Relaxed structures from a DFT study of an adlayer of atomic F on Mo/N-terminated β-Mo2N(001)

They can include metastable forms and reference structures, such as a clean host or a free molecule. Learned potentials proposed many of the starting structures, and made any amorphous part.

A slab (F14Mo72N36), relaxed in rev-vdW-DF2 with the first 72 atoms held:
122
Lattice="12.0037 0 0 -3.0009 9.0027 0 0 0 27.5" pbc="T T F"
Mo 1.511 1.5 6
Mo 7.512 1.5 6
Mo -1.49 4.501 6
Mo 4.511 4.501 6
Mo 1.51 7.502 6
Mo 7.512 7.502 6
N 0.01 0 6.094
N 6.012 0 6.094
N 3.011 3.001 6.094
N 9.013 3.001 6.094
N 0.01 6.002 6.094
N 6.012 6.002 6.094
Mo 4.511 1.5 6.189
Mo 10.513 1.5 6.189
Mo 1.511 4.501 6.189
Mo 7.512 4.501 6.189
Mo -1.49 7.502 6.189
Mo 4.511 7.502 6.189
Mo 3.011 0 7.997
Mo 9.013 0 7.997
Mo 0.01 3.001 7.997
Mo 6.012 3.001 7.997
Mo 3.011 6.002 7.997
Mo 9.013 6.002 7.997
N 1.511 1.5 8.091
N 7.512 1.5 8.091
N -1.49 4.501 8.091
N 4.511 4.501 8.091
N 1.51 7.502 8.091
N 7.512 7.502 8.091
Mo 0.01 0 8.185
Mo 6.012 0 8.185
Mo 3.011 3.001 8.185
Mo 9.013 3.001 8.185
Mo 0.01 6.002 8.185
Mo 6.012 6.002 8.185
Mo 4.511 1.5 9.993
Mo 10.513 1.5 9.993
Mo 1.511 4.501 9.993
Mo 7.512 4.501 9.993
Mo -1.49 7.502 9.993
Mo 4.511 7.502 9.993
N 3.011 0 10.088
N 9.013 0 10.088
N 0.01 3.001 10.088
N 6.012 3.001 10.088
N 3.011 6.002 10.088
N 9.013 6.002 10.088
Mo 1.511 1.5 10.182
Mo 7.512 1.5 10.182
Mo -1.49 4.501 10.182
Mo 4.511 4.501 10.182
Mo 1.51 7.502 10.182
Mo 7.512 7.502 10.182
Mo 0.01 0 11.99
Mo 6.012 0 11.99
Mo 3.011 3.001 11.99
Mo 9.013 3.001 11.99
Mo 0.01 6.002 11.99
Mo 6.012 6.002 11.99
N 4.511 1.5 12.084
N 10.513 1.5 12.084
N 1.511 4.501 12.084
N 7.512 4.501 12.084
N -1.49 7.502 12.084
N 4.511 7.502 12.084
Mo 3.011 0 12.178
Mo 9.013 0 12.178
Mo 0.01 3.001 12.178
Mo 6.012 3.001 12.178
Mo 3.011 6.002 12.178
Mo 9.013 6.002 12.178
N 6.003 0.003 14.024
N 12 0.005 14.028
Mo 1.497 1.518 14.044
N 3.014 2.994 14.039
N 9.027 2.986 14.028
Mo -1.468 4.487 14.014
Mo 4.503 4.512 13.986
Mo 1.509 7.493 14.011
Mo 7.485 7.52 14.044
Mo 7.541 1.477 14.051
N 0 6.005 14.053
N 6.009 5.996 14.079
Mo 1.539 4.522 14.199
Mo 4.452 7.471 14.211
Mo 4.513 1.493 14.29
Mo 10.523 1.504 14.258
Mo 7.534 4.482 14.268
Mo -1.509 7.516 14.282
Mo -0.03 2.966 16.046
Mo 5.971 3.012 15.971
Mo 3.012 5.995 15.984
Mo 9.016 5.984 15.974
Mo 0.004 8.986 15.982
Mo 6.062 0.021 16.14
Mo 8.995 0.006 16.054
N 1.537 1.514 16.137
N 7.515 1.535 16.138
Mo 8.997 3.021 16.146
N -1.481 4.513 16.094
N 4.526 4.533 16.067
N 1.542 7.53 16.093
N 7.568 7.537 16.13
Mo 0.063 0.015 16.15
Mo 2.98 3.048 16.158
Mo 0.097 5.985 16.168
Mo 6.036 6.107 16.182
F 1.169 4.313 17.28
F 5.151 7.625 17.422
F 9.592 0.658 17.736
F 3.063 0.027 17.843
F -0.481 2.524 17.821
F 5.934 2.947 17.829
F 9.065 6.02 17.833
F 6.399 5.549 17.915
F 3.069 6.054 17.854
F 5.902 0.114 17.971
F 3.227 2.855 17.973
F 8.777 3.272 17.956
F -0.219 6.312 17.958
F -2.759 8.815 17.971

A slab (F14Mo72N36), relaxed in rev-vdW-DF2 with the first 72 atoms held:
122
Lattice="12.0037 0 0 -3.0009 9.0027 0 0 0 27.5" pbc="T T F"
Mo 1.511 1.5 6
Mo 7.512 1.5 6
Mo -1.49 4.501 6
Mo 4.511 4.501 6
Mo 1.51 7.502 6
Mo 7.512 7.502 6
N 0.01 0 6.094
N 6.012 0 6.094
N 3.011 3.001 6.094
N 9.013 3.001 6.094
N 0.01 6.002 6.094
N 6.012 6.002 6.094
Mo 4.511 1.5 6.189
Mo 10.513 1.5 6.189
Mo 1.511 4.501 6.189
Mo 7.512 4.501 6.189
Mo -1.49 7.502 6.189
Mo 4.511 7.502 6.189
Mo 3.011 0 7.997
Mo 9.013 0 7.997
Mo 0.01 3.001 7.997
Mo 6.012 3.001 7.997
Mo 3.011 6.002 7.997
Mo 9.013 6.002 7.997
N 1.511 1.5 8.091
N 7.512 1.5 8.091
N -1.49 4.501 8.091
N 4.511 4.501 8.091
N 1.51 7.502 8.091
N 7.512 7.502 8.091
Mo 0.01 0 8.185
Mo 6.012 0 8.185
Mo 3.011 3.001 8.185
Mo 9.013 3.001 8.185
Mo 0.01 6.002 8.185
Mo 6.012 6.002 8.185
Mo 4.511 1.5 9.993
Mo 10.513 1.5 9.993
Mo 1.511 4.501 9.993
Mo 7.512 4.501 9.993
Mo -1.49 7.502 9.993
Mo 4.511 7.502 9.993
N 3.011 0 10.088
N 9.013 0 10.088
N 0.01 3.001 10.088
N 6.012 3.001 10.088
N 3.011 6.002 10.088
N 9.013 6.002 10.088
Mo 1.511 1.5 10.182
Mo 7.512 1.5 10.182
Mo -1.49 4.501 10.182
Mo 4.511 4.501 10.182
Mo 1.51 7.502 10.182
Mo 7.512 7.502 10.182
Mo 0.01 0 11.99
Mo 6.012 0 11.99
Mo 3.011 3.001 11.99
Mo 9.013 3.001 11.99
Mo 0.01 6.002 11.99
Mo 6.012 6.002 11.99
N 4.511 1.5 12.084
N 10.513 1.5 12.084
N 1.511 4.501 12.084
N 7.512 4.501 12.084
N -1.49 7.502 12.084
N 4.511 7.502 12.084
Mo 3.011 0 12.178
Mo 9.013 0 12.178
Mo 0.01 3.001 12.178
Mo 6.012 3.001 12.178
Mo 3.011 6.002 12.178
Mo 9.013 6.002 12.178
Mo 1.519 1.49 13.985
Mo 7.491 1.514 14.014
N 3.009 3.008 14.04
N 8.999 3.016 14.029
Mo 4.523 4.484 14.04
N 0.018 6 14.023
N 6.025 5.998 14.028
Mo 1.512 7.512 14.012
Mo 7.539 7.484 14.047
N 0.013 0.006 14.08
Mo 10.483 4.525 14.051
N 3.021 8.999 14.053
Mo 4.486 1.481 14.199
Mo -1.43 7.535 14.211
Mo 10.492 1.52 14.269
Mo 1.509 4.51 14.29
Mo 7.501 4.497 14.258
Mo 4.53 7.489 14.282
Mo 3.01 0.008 15.984
Mo 9.012 0.02 15.975
Mo 0.056 2.992 15.97
Mo 6.056 3.038 16.045
Mo 3.02 6.018 15.983
N 1.494 1.466 16.066
N 7.502 1.487 16.094
Mo 9.027 2.979 16.147
N 4.485 4.486 16.132
N 10.51 4.464 16.137
Mo -0.041 5.978 16.14
Mo 9.035 5.997 16.055
N 1.478 7.471 16.094
N 7.455 7.465 16.134
Mo 5.922 0.013 16.168
Mo 3.041 2.948 16.159
Mo 5.959 5.986 16.15
Mo 8.985 8.892 16.182
F 4.839 1.689 17.272
F -2.137 7.377 17.429
F 8.428 5.332 17.73
F 0.092 3.056 17.829
F 6.497 3.466 17.825
F 2.961 5.972 17.843
F 5.961 8.986 17.834
F 11.627 0.456 17.914
F -0.053 8.944 17.853
F 9.251 2.73 17.956
F 2.797 3.148 17.973
F 0.118 5.889 17.971
F 5.78 6.184 17.971
F 3.237 8.697 17.959

A slab (F18Mo72N36), relaxed in rev-vdW-DF2 with the first 72 atoms held:
126
Lattice="12.0037 0 0 -3.0009 9.0027 0 0 0 27.5" pbc="T T F"
Mo 1.511 1.5 6
Mo 7.512 1.5 6
Mo -1.49 4.501 6
Mo 4.511 4.501 6
Mo 1.51 7.502 6
Mo 7.512 7.502 6
N 0.01 0 6.094
N 6.012 0 6.094
N 3.011 3.001 6.094
N 9.013 3.001 6.094
N 0.01 6.002 6.094
N 6.012 6.002 6.094
Mo 4.511 1.5 6.189
Mo 10.513 1.5 6.189
Mo 1.511 4.501 6.189
Mo 7.512 4.501 6.189
Mo -1.49 7.502 6.189
Mo 4.511 7.502 6.189
Mo 3.011 0 7.997
Mo 9.013 0 7.997
Mo 0.01 3.001 7.997
Mo 6.012 3.001 7.997
Mo 3.011 6.002 7.997
Mo 9.013 6.002 7.997
N 1.511 1.5 8.091
N 7.512 1.5 8.091
N -1.49 4.501 8.091
N 4.511 4.501 8.091
N 1.51 7.502 8.091
N 7.512 7.502 8.091
Mo 0.01 0 8.185
Mo 6.012 0 8.185
Mo 3.011 3.001 8.185
Mo 9.013 3.001 8.185
Mo 0.01 6.002 8.185
Mo 6.012 6.002 8.185
Mo 4.511 1.5 9.993
Mo 10.513 1.5 9.993
Mo 1.511 4.501 9.993
Mo 7.512 4.501 9.993
Mo -1.49 7.502 9.993
Mo 4.511 7.502 9.993
N 3.011 0 10.088
N 9.013 0 10.088
N 0.01 3.001 10.088
N 6.012 3.001 10.088
N 3.011 6.002 10.088
N 9.013 6.002 10.088
Mo 1.511 1.5 10.182
Mo 7.512 1.5 10.182
Mo -1.49 4.501 10.182
Mo 4.511 4.501 10.182
Mo 1.51 7.502 10.182
Mo 7.512 7.502 10.182
Mo 0.01 0 11.99
Mo 6.012 0 11.99
Mo 3.011 3.001 11.99
Mo 9.013 3.001 11.99
Mo 0.01 6.002 11.99
Mo 6.012 6.002 11.99
N 4.511 1.5 12.084
N 10.513 1.5 12.084
N 1.511 4.501 12.084
N 7.512 4.501 12.084
N -1.49 7.502 12.084
N 4.511 7.502 12.084
Mo 3.011 0 12.178
Mo 9.013 0 12.178
Mo 0.01 3.001 12.178
Mo 6.012 3.001 12.178
Mo 3.011 6.002 12.178
Mo 9.013 6.002 12.178
Mo 1.505 1.504 13.832
Mo 7.5 1.504 13.83
Mo 1.539 7.491 13.802
Mo 4.497 4.497 13.889
Mo 7.516 7.514 13.885
N 0.014 0.025 14.134
N 6.002 0.018 14.139
N 9.027 3.048 14.07
N 0.061 6.022 14.09
Mo 4.493 1.527 14.21
N 3.003 2.981 14.188
Mo 1.482 4.406 14.231
Mo 7.469 4.502 14.223
N 5.989 6.057 14.208
Mo 10.55 1.571 14.258
Mo -1.48 4.52 14.283
Mo -1.609 7.465 14.252
Mo 4.449 7.49 14.255
N -1.838 6.029 15.62
N 1.539 1.377 15.839
N 7.47 1.529 15.798
N 1.512 7.539 15.772
Mo 0.172 2.931 15.945
Mo 5.987 3.001 15.909
N 4.3 4.331 15.878
Mo 2.984 6.005 15.945
N 7.308 7.885 15.866
Mo 5.907 0.055 16.24
Mo 8.944 2.897 16.165
Mo 0.057 6.066 16.243
Mo 11.966 0.039 16.326
Mo 3.216 0.108 16.325
Mo 5.697 5.702 16.273
Mo 8.381 6.277 16.357
Mo 2.903 2.911 16.479
Mo 9.008 0.265 16.558
F 10.668 2.999 17.278
F 8.78 4.594 17.418
F 5.733 1.731 17.506
F 1.725 5.814 17.529
F 6.099 4.125 17.614
F 4.226 6.196 17.614
F -0.442 7.598 17.577
F 1.183 3.215 17.673
F -0.607 5.194 17.749
F 4.298 8.71 17.672
F 6.858 6.342 17.755
F 9.124 7.497 17.795
F 1.734 8.641 17.805
F 2.871 1.264 17.885
F 8.576 1.97 17.904
F 0.125 0.878 17.978
F 3.557 3.577 18.087
F 6.721 8.785 18.21

A slab (F18Mo72N36), relaxed in rev-vdW-DF2 with the first 72 atoms held:
126
Lattice="12.0037 0 0 -3.0009 9.0027 0 0 0 27.5" pbc="T T F"
Mo 1.511 1.5 6
Mo 7.512 1.5 6
Mo -1.49 4.501 6
Mo 4.511 4.501 6
Mo 1.51 7.502 6
Mo 7.512 7.502 6
N 0.01 0 6.094
N 6.012 0 6.094
N 3.011 3.001 6.094
N 9.013 3.001 6.094
N 0.01 6.002 6.094
N 6.012 6.002 6.094
Mo 4.511 1.5 6.189
Mo 10.513 1.5 6.189
Mo 1.511 4.501 6.189
Mo 7.512 4.501 6.189
Mo -1.49 7.502 6.189
Mo 4.511 7.502 6.189
Mo 3.011 0 7.997
Mo 9.013 0 7.997
Mo 0.01 3.001 7.997
Mo 6.012 3.001 7.997
Mo 3.011 6.002 7.997
Mo 9.013 6.002 7.997
N 1.511 1.5 8.091
N 7.512 1.5 8.091
N -1.49 4.501 8.091
N 4.511 4.501 8.091
N 1.51 7.502 8.091
N 7.512 7.502 8.091
Mo 0.01 0 8.185
Mo 6.012 0 8.185
Mo 3.011 3.001 8.185
Mo 9.013 3.001 8.185
Mo 0.01 6.002 8.185
Mo 6.012 6.002 8.185
Mo 4.511 1.5 9.993
Mo 10.513 1.5 9.993
Mo 1.511 4.501 9.993
Mo 7.512 4.501 9.993
Mo -1.49 7.502 9.993
Mo 4.511 7.502 9.993
N 3.011 0 10.088
N 9.013 0 10.088
N 0.01 3.001 10.088
N 6.012 3.001 10.088
N 3.011 6.002 10.088
N 9.013 6.002 10.088
Mo 1.511 1.5 10.182
Mo 7.512 1.5 10.182
Mo -1.49 4.501 10.182
Mo 4.511 4.501 10.182
Mo 1.51 7.502 10.182
Mo 7.512 7.502 10.182
Mo 0.01 0 11.99
Mo 6.012 0 11.99
Mo 3.011 3.001 11.99
Mo 9.013 3.001 11.99
Mo 0.01 6.002 11.99
Mo 6.012 6.002 11.99
N 4.511 1.5 12.084
N 10.513 1.5 12.084
N 1.511 4.501 12.084
N 7.512 4.501 12.084
N -1.49 7.502 12.084
N 4.511 7.502 12.084
Mo 3.011 0 12.179
Mo 9.013 0 12.179
Mo 0.01 3.001 12.179
Mo 6.012 3.001 12.179
Mo 3.011 6.002 12.179
Mo 9.013 6.002 12.179
Mo 1.505 1.505 13.831
Mo 7.5 1.504 13.83
Mo 1.54 7.49 13.802
Mo 4.497 4.498 13.889
Mo 7.515 7.514 13.885
N 0.012 0.026 14.133
N 6 0.02 14.139
N 9.026 3.05 14.07
N 0.06 6.024 14.09
Mo 4.491 1.528 14.21
N 3.002 2.982 14.189
Mo 1.484 4.41 14.231
Mo 7.469 4.503 14.223
N 5.987 6.058 14.207
Mo 10.549 1.572 14.258
Mo -1.479 4.52 14.285
Mo -1.608 7.466 14.252
Mo 4.449 7.494 14.254
N -1.839 6.03 15.62
N 1.539 1.379 15.839
N 7.47 1.53 15.798
N 1.512 7.54 15.773
Mo 0.169 2.934 15.944
Mo 5.987 3.003 15.909
N 4.3 4.331 15.877
Mo 2.981 6.005 15.944
N 7.306 7.888 15.866
Mo 5.906 0.059 16.24
Mo 8.943 2.898 16.166
Mo 0.056 6.069 16.244
Mo 11.965 0.041 16.323
Mo 3.215 0.109 16.327
Mo 5.696 5.704 16.271
Mo 8.38 6.28 16.357
Mo 2.9 2.914 16.478
Mo 9.008 0.267 16.559
F 10.667 3.001 17.278
F 8.778 4.597 17.417
F 5.734 1.733 17.506
F 1.726 5.816 17.529
F 6.1 4.126 17.613
F 4.225 6.197 17.612
F -0.442 7.599 17.578
F 1.182 3.219 17.671
F 4.296 8.712 17.672
F -0.608 5.196 17.75
F 6.858 6.344 17.753
F 9.123 7.502 17.793
F 1.732 8.644 17.804
F 2.868 1.265 17.885
F 8.574 1.973 17.905
F 0.119 0.883 17.976
F 3.556 3.578 18.086
F 6.718 8.786 18.212

A slab (F18Mo72N36), relaxed in rev-vdW-DF2 with the first 72 atoms held:
126
Lattice="12.0037 0 0 -3.0009 9.0027 0 0 0 27.5" pbc="T T F"
Mo 1.511 1.5 6
Mo 7.512 1.5 6
Mo -1.49 4.501 6
Mo 4.511 4.501 6
Mo 1.51 7.502 6
Mo 7.512 7.502 6
N 0.01 0 6.094
N 6.012 0 6.094
N 3.011 3.001 6.094
N 9.013 3.001 6.094
N 0.01 6.002 6.094
N 6.012 6.002 6.094
Mo 4.511 1.5 6.189
Mo 10.513 1.5 6.189
Mo 1.511 4.501 6.189
Mo 7.512 4.501 6.189
Mo -1.49 7.502 6.189
Mo 4.511 7.502 6.189
Mo 3.011 0 7.997
Mo 9.013 0 7.997
Mo 0.01 3.001 7.997
Mo 6.012 3.001 7.997
Mo 3.011 6.002 7.997
Mo 9.013 6.002 7.997
N 1.511 1.5 8.091
N 7.512 1.5 8.091
N -1.49 4.501 8.091
N 4.511 4.501 8.091
N 1.51 7.502 8.091
N 7.512 7.502 8.091
Mo 0.01 0 8.185
Mo 6.012 0 8.185
Mo 3.011 3.001 8.185
Mo 9.013 3.001 8.185
Mo 0.01 6.002 8.185
Mo 6.012 6.002 8.185
Mo 4.511 1.5 9.993
Mo 10.513 1.5 9.993
Mo 1.511 4.501 9.993
Mo 7.512 4.501 9.993
Mo -1.49 7.502 9.993
Mo 4.511 7.502 9.993
N 3.011 0 10.088
N 9.013 0 10.088
N 0.01 3.001 10.088
N 6.012 3.001 10.088
N 3.011 6.002 10.088
N 9.013 6.002 10.088
Mo 1.511 1.5 10.182
Mo 7.512 1.5 10.182
Mo -1.49 4.501 10.182
Mo 4.511 4.501 10.182
Mo 1.51 7.502 10.182
Mo 7.512 7.502 10.182
Mo 0.01 0 11.99
Mo 6.012 0 11.99
Mo 3.011 3.001 11.99
Mo 9.013 3.001 11.99
Mo 0.01 6.002 11.99
Mo 6.012 6.002 11.99
N 4.511 1.5 12.084
N 10.513 1.5 12.084
N 1.511 4.501 12.084
N 7.512 4.501 12.084
N -1.49 7.502 12.084
N 4.511 7.502 12.084
Mo 3.011 0 12.178
Mo 9.013 0 12.178
Mo 0.01 3.001 12.178
Mo 6.012 3.001 12.178
Mo 3.011 6.002 12.178
Mo 9.013 6.002 12.178
Mo 1.51 1.505 13.802
Mo 4.498 4.481 13.842
Mo 1.555 7.471 13.839
Mo 7.503 1.525 13.93
N 5.98 5.995 14.045
Mo 7.498 7.5 13.961
N 0.018 0.018 14.103
N 6.019 0.029 14.064
N 3.004 2.997 14.146
N 9.046 3.064 14.069
N 0.088 6.029 14.103
Mo 4.523 1.504 14.23
Mo 10.542 1.563 14.25
Mo 4.439 7.488 14.206
Mo 1.464 4.434 14.312
Mo -1.47 4.526 14.291
Mo 7.453 4.479 14.25
Mo -1.596 7.467 14.264
N -1.795 6.005 15.629
N 1.504 1.438 15.81
N 4.498 4.497 15.84
N 1.507 7.557 15.802
N 7.434 1.512 15.935
N 7.229 7.809 15.975
Mo 0.24 2.915 16.075
Mo 6.079 3.061 16.054
Mo 5.77 6.078 16.09
Mo 3 8.941 16.116
Mo 11.912 0.01 16.226
Mo 8.938 2.832 16.158
Mo 3.119 2.888 16.247
Mo 3.04 0.23 16.293
Mo 2.858 6.004 16.293
Mo 0.054 6.2 16.368
Mo 8.423 6.201 16.38
Mo 8.853 0.101 16.69
F 10.617 3.103 17.218
F 8.91 4.591 17.416
F 4.682 0.198 17.621
F 4.623 2.708 17.555
F 2.863 4.401 17.622
F 4.429 6.358 17.615
F -0.41 7.798 17.665
F 2.625 1.518 17.814
F 0.799 3.252 17.838
F 6.808 3.359 17.787
F 6.888 5.979 17.755
F 1.663 6.393 17.83
F 9.129 7.477 17.762
F 4.089 8.849 17.805
F -0.135 0.867 17.89
F 8.818 1.772 17.928
F -0.607 5.375 17.883
F 6.492 8.446 18.311

A slab (F18Mo72N36), relaxed in rev-vdW-DF2 with the first 72 atoms held:
126
Lattice="12.0037 0 0 -3.0009 9.0027 0 0 0 27.5" pbc="T T F"
Mo 1.511 1.5 6
Mo 7.512 1.5 6
Mo -1.49 4.501 6
Mo 4.511 4.501 6
Mo 1.51 7.502 6
Mo 7.512 7.502 6
N 0.01 0 6.094
N 6.012 0 6.094
N 3.011 3.001 6.094
N 9.013 3.001 6.094
N 0.01 6.002 6.094
N 6.012 6.002 6.094
Mo 4.511 1.5 6.189
Mo 10.513 1.5 6.189
Mo 1.511 4.501 6.189
Mo 7.512 4.501 6.189
Mo -1.49 7.502 6.189
Mo 4.511 7.502 6.189
Mo 3.011 0 7.997
Mo 9.013 0 7.997
Mo 0.01 3.001 7.997
Mo 6.012 3.001 7.997
Mo 3.011 6.002 7.997
Mo 9.013 6.002 7.997
N 1.511 1.5 8.091
N 7.512 1.5 8.091
N -1.49 4.501 8.091
N 4.511 4.501 8.091
N 1.51 7.502 8.091
N 7.512 7.502 8.091
Mo 0.01 0 8.185
Mo 6.012 0 8.185
Mo 3.011 3.001 8.185
Mo 9.013 3.001 8.185
Mo 0.01 6.002 8.185
Mo 6.012 6.002 8.185
Mo 4.511 1.5 9.993
Mo 10.513 1.5 9.993
Mo 1.511 4.501 9.993
Mo 7.512 4.501 9.993
Mo -1.49 7.502 9.993
Mo 4.511 7.502 9.993
N 3.011 0 10.088
N 9.013 0 10.088
N 0.01 3.001 10.088
N 6.012 3.001 10.088
N 3.011 6.002 10.088
N 9.013 6.002 10.088
Mo 1.511 1.5 10.182
Mo 7.512 1.5 10.182
Mo -1.49 4.501 10.182
Mo 4.511 4.501 10.182
Mo 1.51 7.502 10.182
Mo 7.512 7.502 10.182
Mo 0.01 0 11.99
Mo 6.012 0 11.99
Mo 3.011 3.001 11.99
Mo 9.013 3.001 11.99
Mo 0.01 6.002 11.99
Mo 6.012 6.002 11.99
N 4.511 1.5 12.084
N 10.513 1.5 12.084
N 1.511 4.501 12.084
N 7.512 4.501 12.084
N -1.49 7.502 12.084
N 4.511 7.502 12.084
Mo 3.011 0 12.178
Mo 9.013 0 12.178
Mo 0.01 3.001 12.178
Mo 6.012 3.001 12.178
Mo 3.011 6.002 12.178
Mo 9.013 6.002 12.178
Mo 1.509 1.501 13.819
Mo 4.514 4.476 13.845
Mo 1.551 7.469 13.843
Mo 7.521 1.516 13.888
Mo 7.496 7.517 13.912
N 0.024 0.001 14.076
N 6.005 0.039 14.064
N 9.049 3.072 14.089
N 0.077 6.025 14.088
N 5.972 6.022 14.055
Mo 4.517 1.532 14.226
Mo 10.486 1.52 14.213
N 2.979 3.014 14.162
Mo 7.474 4.548 14.233
Mo 4.44 7.502 14.216
Mo 1.436 4.431 14.348
Mo -1.448 4.514 14.323
Mo -1.571 7.438 14.281
N -1.733 5.99 15.724
N 1.516 1.471 15.823
N 4.481 4.521 15.839
N 1.501 7.573 15.814
N 7.447 1.471 15.868
N 7.28 7.656 15.929
Mo 6.03 3.026 15.96
Mo 11.853 0.002 16.124
Mo 8.821 2.922 16.124
Mo 5.794 6.071 16.106
Mo 2.984 8.966 16.11
Mo 0.165 2.883 16.179
Mo 3.046 0.288 16.299
Mo 3.138 2.959 16.268
Mo 2.86 6.038 16.305
Mo 8.519 6.119 16.545
Mo 0.107 6.23 16.466
Mo 5.894 8.97 16.563
F 10.463 3.496 17.144
F 7.297 3.401 17.55
F 4.695 0.251 17.629
F 4.823 2.803 17.576
F 4.421 6.357 17.611
F -0.274 1.162 17.674
F 9.071 1.66 17.732
F 2.865 4.401 17.666
F 9.057 7.74 17.741
F -0.411 7.892 17.689
F 2.688 1.652 17.819
F 6.808 5.931 17.794
F 4.127 8.868 17.753
F 0.712 3.388 17.896
F 1.77 6.504 17.885
F 9.091 5.214 18.06
F -0.454 5.522 18.054
F 6.492 8.358 18.222

A slab (F22Mo72N36), relaxed in rev-vdW-DF2 with the first 72 atoms held:
130
Lattice="12.0037 0 0 -3.0009 9.0027 0 0 0 27.5" pbc="T T F"
Mo 1.511 1.5 6
Mo 7.512 1.5 6
Mo -1.49 4.501 6
Mo 4.511 4.501 6
Mo 1.51 7.502 6
Mo 7.512 7.502 6
N 0.01 0 6.094
N 6.012 0 6.094
N 3.011 3.001 6.094
N 9.013 3.001 6.094
N 0.01 6.002 6.094
N 6.012 6.002 6.094
Mo 4.511 1.5 6.189
Mo 10.513 1.5 6.189
Mo 1.511 4.501 6.189
Mo 7.512 4.501 6.189
Mo -1.49 7.502 6.189
Mo 4.511 7.502 6.189
Mo 3.011 0 7.997
Mo 9.013 0 7.997
Mo 0.01 3.001 7.997
Mo 6.012 3.001 7.997
Mo 3.011 6.002 7.997
Mo 9.013 6.002 7.997
N 1.511 1.5 8.091
N 7.512 1.5 8.091
N -1.49 4.501 8.091
N 4.511 4.501 8.091
N 1.51 7.502 8.091
N 7.512 7.502 8.091
Mo 0.01 0 8.185
Mo 6.012 0 8.185
Mo 3.011 3.001 8.185
Mo 9.013 3.001 8.185
Mo 0.01 6.002 8.185
Mo 6.012 6.002 8.185
Mo 4.511 1.5 9.993
Mo 10.513 1.5 9.993
Mo 1.511 4.501 9.993
Mo 7.512 4.501 9.993
Mo -1.49 7.502 9.993
Mo 4.511 7.502 9.993
N 3.011 0 10.088
N 9.013 0 10.088
N 0.01 3.001 10.088
N 6.012 3.001 10.088
N 3.011 6.002 10.088
N 9.013 6.002 10.088
Mo 1.511 1.5 10.182
Mo 7.512 1.5 10.182
Mo -1.49 4.501 10.182
Mo 4.511 4.501 10.182
Mo 1.51 7.502 10.182
Mo 7.512 7.502 10.182
Mo 0.01 0 11.99
Mo 6.012 0 11.99
Mo 3.011 3.001 11.99
Mo 9.013 3.001 11.99
Mo 0.01 6.002 11.99
Mo 6.012 6.002 11.99
N 4.511 1.5 12.084
N 10.513 1.5 12.084
N 1.511 4.501 12.084
N 7.512 4.501 12.084
N -1.49 7.502 12.084
N 4.511 7.502 12.084
Mo 3.011 0 12.178
Mo 9.013 0 12.178
Mo 0.01 3.001 12.178
Mo 6.012 3.001 12.178
Mo 3.011 6.002 12.178
Mo 9.013 6.002 12.178
Mo 7.519 1.517 13.799
N 0.009 0.003 14.042
N 3.026 2.869 13.985
N 0.005 5.945 13.999
Mo 7.454 7.537 13.951
N 9.03 3.001 14.085
N 5.991 5.957 14.075
Mo 1.463 7.573 14.101
N 3.036 8.981 14.055
Mo 10.533 1.482 14.234
Mo 4.62 1.612 14.204
Mo 7.413 4.422 14.237
Mo 1.652 4.488 14.158
Mo 4.406 4.569 14.238
Mo 10.272 4.625 14.2
Mo -1.508 7.5 14.159
Mo 4.509 7.458 14.242
Mo 1.489 1.492 14.397
F 0.032 4.059 15.6
N -1.828 6.115 15.682
N 7.632 1.427 15.764
N 2.998 4.487 15.787
Mo 6.199 2.786 16.013
Mo 0.163 6.271 16.011
N 7.568 7.46 15.961
Mo 9.014 2.941 16.148
Mo -2.931 8.932 16.092
Mo 3.112 8.942 16.096
Mo 6.047 6.088 16.165
N 1.575 7.64 16.206
F 4.141 2.235 16.272
Mo 6.051 8.893 16.41
N 1.878 1.17 16.474
Mo 0.105 2.316 16.74
Mo 8.618 5.591 16.705
Mo 2.946 6.18 16.914
F 5.458 4.374 17.059
Mo 2.493 3.09 17.192
Mo -0.02 8.646 17.278
F 10.611 3.494 17.385
F 1.246 5.004 17.351
F 9.164 1.616 17.64
F 4.732 6.626 17.645
F -1.976 7.975 17.561
F 4.286 8.932 17.69
F 4.761 0.36 17.793
F 6.287 2.324 17.848
F 8.21 3.898 17.759
F 11.597 0.87 17.971
F 7.064 6.01 17.95
F -0.029 6.775 18.028
F 6.654 8.37 18.101
F 3.375 4.621 18.235
F 9.581 5.771 18.309
F 0.964 2.994 18.516
F 3.332 2.254 18.615
F 2.472 6.876 18.58
F -0.349 8.956 19.066
